Relaxed crystal structures

LiCoF4 (P21/c), relaxed in r2SCAN+U:
{"group": "P2_1/c", "cell": {"a": 5.429, "b": 4.654, "c": 5.567, "beta": 114.65}, "sites": [["Co", "2a", 0, 0, 0], ["Li", "2d", 0.5, 0, 0.5], ["F", "4e", 0.8539, 0.2919, 0.1609], ["F", "4e", 0.3261, 0.1856, 0.1322]]}

LiCoF4 (I41md), relaxed in r2SCAN+U:
{"group": "I4_1md", "cell": {"a": 6.53, "c": 5.917}, "sites": [["Co", "4a", 0, 0, 0], ["Li", "4a", 0, 0, 0.4806], ["F", "8b", 0, 0.3034, 0.001], ["F", "8b", 0, 0.2965, 0.4652]]}

CoF3 (I41/a), relaxed in r2SCAN+U:
{"group": "I4_1/a", "origin": 2, "cell": {"a": 7.239, "c": 10.146}, "sites": [["Co", "8c", 0, 0, 0], ["F", "8e", 0, 0.25, 0.9346], ["F", "16f", 0.1835, 0.0621, 0.1189]]}

CoF4 (P21/c), relaxed in r2SCAN+U:
{"group": "P2_1/c", "cell": {"a": 5.387, "b": 4.969, "c": 5.187, "beta": 117.82}, "sites": [["Co", "2a", 0, 0, 0], ["F", "4e", 0.8902, 0.3288, 0.1486], ["F", "4e", 0.3287, 0.1207, 0.1234]]}

CoF4 (Fdd2), relaxed in r2SCAN+U:
{"group": "Fdd2", "cell": {"a": 9.443, "b": 9.107, "c": 5.433}, "sites": [["Co", "8a", 0, 0, 0], ["F", "16b", 0.162, 0.1498, 0.0036], ["F", "16b", 0.9105, 0.105, 0.2073]]}

LiCo2F6 (P42nm), relaxed in r2SCAN+U:
{"group": "P4_2nm", "cell": {"a": 4.599, "c": 9.215}, "sites": [["Li", "2a", 0, 0, 0], ["Co", "2a", 0, 0, 0.3364], ["Co", "2a", 0, 0, 0.669], ["F", "4c", 0.3042, 0.3042, 0.0097], ["F", "4c", 0.3054, 0.3054, 0.3301], ["F", "4c", 0.2891, 0.2891, 0.6697]]}

CoF3 (C2/c), relaxed in HSE06:
{"group": "C2/c", "cell": {"a": 9.117, "b": 5.182, "c": 5.362, "beta": 124.86}, "sites": [["Co", "4c", 0.25, 0.25, 0], ["F", "4e", 0, 0.6691, 0.25], ["F", "8f", 0.21, 0.0241, 0.249]]}
